Relaxed surfaces of Pt5PbBi (I4/mmm)

Miller indices refer to the conventional cell with roughly a = 4.0 Å, c = 30.3 Å. A slab's termination, or an adsorbate's site, needn't be the most stable one. Unless it was free, the lattice is the bulk crystal's, which may come from another functional.

A (001) slab (2 Bi, 2 Pb and 10 Pt atoms), relaxed in RPBE:
14
Lattice="4.079 0 0 0 4.079 0 0 0 28.171" pbc="T T F"
Bi 0 0 7.367
Pt 2.039 2.039 7.876
Pt 2.039 0 9.797
Pt 0 2.039 9.797
Pb 0 0 11.914
Pt 2.039 2.039 11.991
Pt 2.039 0 14.085
Pt 0 2.039 14.085
Pt 2.039 2.039 16.18
Pb 0 0 16.257
Pt 2.039 0 18.374
Pt 0 2.039 18.374
Pt 2.039 2.039 20.295
Bi 0 0 20.804

A (001) slab with O added as an adsorbate (4 Bi, 1 O, 4 Pb and 20 Pt atoms), relaxed in RPBE with the first 20 atoms held:
29
Lattice="4.079 4.079 0 -4.079 4.079 0 0 0 28.171" pbc="T T F"
Bi 0 0 6.117
Bi 0 4.079 6.117
Pt -2.039 2.039 6.626
Pt 2.039 2.039 6.626
Pt 0 2.039 8.547
Pt -2.039 4.079 8.547
Pt 2.039 4.079 8.547
Pt 0 6.118 8.547
Pb 0 0 10.664
Pt -2.039 2.039 10.741
Pt 2.039 2.039 10.741
Pb 0 4.079 10.664
Pt 0 2.039 12.835
Pt -2.039 4.079 12.835
Pt 2.039 4.079 12.835
Pt 0 6.118 12.835
Pt -2.039 2.039 14.93
Pt 2.039 2.039 14.93
Pb 0 0 15.007
Pb 0 4.079 15.007
Pt 2.016 4.044 17.082
Pt -0.035 6.095 17.082
Pt -0.016 2.007 17.184
Pt -2.072 4.063 17.184
Pt 1.937 6.016 19.032
Pt 2.111 2.111 19.054
Bi -0.106 3.973 19.482
Bi 4.05 4.05 19.638
O 1.284 1.284 20.734

A (001) slab with O added as an adsorbate (4 Bi, 1 O, 4 Pb and 20 Pt atoms), relaxed in RPBE with the first 20 atoms held:
29
Lattice="4.079 4.079 0 -4.079 4.079 0 0 0 28.171" pbc="T T F"
Bi 0 0 6.117
Bi 0 4.079 6.117
Pt -2.039 2.039 6.626
Pt 2.039 2.039 6.626
Pt 0 2.039 8.547
Pt -2.039 4.079 8.547
Pt 2.039 4.079 8.547
Pt 0 6.118 8.547
Pb 0 0 10.664
Pt -2.039 2.039 10.741
Pt 2.039 2.039 10.741
Pb 0 4.079 10.664
Pt 0 2.039 12.835
Pt -2.039 4.079 12.835
Pt 2.039 4.079 12.835
Pt 0 6.118 12.835
Pt -2.039 2.039 14.93
Pt 2.039 2.039 14.93
Pb 0 0 15.007
Pb 0 4.079 15.007
Pt 2.039 4.045 17.004
Pt -0.058 2.084 17.116
Pt 0.058 6.163 17.116
Pt -2.039 4.219 17.41
Pt 2.039 2.358 19.076
Pt 2.039 5.769 19.072
Bi -3.802 3.895 19.664
Bi -0.277 3.895 19.664
O -2.039 5.126 20.698

A (001) slab with OH added as an adsorbate (4 Bi, 1 H, 1 O, 4 Pb and 20 Pt atoms), relaxed in RPBE with the first 20 atoms held:
30
Lattice="4.079 4.079 0 -4.079 4.079 0 0 0 28.171" pbc="T T F"
Bi 0 0 6.117
Bi 0 4.079 6.117
Pt -2.039 2.039 6.626
Pt 2.039 2.039 6.626
Pt 0 2.039 8.547
Pt -2.039 4.079 8.547
Pt 2.039 4.079 8.547
Pt 0 6.118 8.547
Pb 0 0 10.664
Pt -2.039 2.039 10.741
Pt 2.039 2.039 10.741
Pb 0 4.079 10.664
Pt 0 2.039 12.835
Pt -2.039 4.079 12.835
Pt 2.039 4.079 12.835
Pt 0 6.118 12.835
Pt -2.039 2.039 14.93
Pt 2.039 2.039 14.93
Pb 0 0 15.007
Pb 0 4.079 15.007
Pt -0.002 2.031 17.104
Pt -2.05 4.077 17.108
Pt 2.048 4.081 17.104
Pt 0.002 6.129 17.108
Pt -2.04 2.04 19.021
Pt 2.037 2.042 19.004
Bi -0.004 4.083 19.461
Bi -0.018 0.018 19.979
O -0.138 0.138 22.128
H -3.594 3.594 22.545

A (001) slab with OH added as an adsorbate (4 Bi, 1 H, 1 O, 4 Pb and 20 Pt atoms), relaxed in RPBE with the first 20 atoms held:
30
Lattice="4.079 4.079 0 -4.079 4.079 0 0 0 28.171" pbc="T T F"
Bi 0 0 6.117
Bi 0 4.079 6.117
Pt -2.039 2.039 6.626
Pt 2.039 2.039 6.626
Pt 0 2.039 8.547
Pt -2.039 4.079 8.547
Pt 2.039 4.079 8.547
Pt 0 6.118 8.547
Pb 0 0 10.664
Pt -2.039 2.039 10.741
Pt 2.039 2.039 10.741
Pb 0 4.079 10.664
Pt 0 2.039 12.835
Pt -2.039 4.079 12.835
Pt 2.039 4.079 12.835
Pt 0 6.118 12.835
Pt -2.039 2.039 14.93
Pt 2.039 2.039 14.93
Pb 0 0 15.007
Pb 0 4.079 15.007
Pt 0.001 2.051 17.119
Pt -2.039 4.115 17.121
Pt 2.039 4.073 17.149
Pt -0.001 6.13 17.119
Pt -2.039 2.124 19.027
Pt 2.039 2.12 19.088
Bi -0.047 0.055 19.53
Bi 0.047 4.134 19.53
O -2.039 5.359 21.089
H -2.039 6.1 21.72
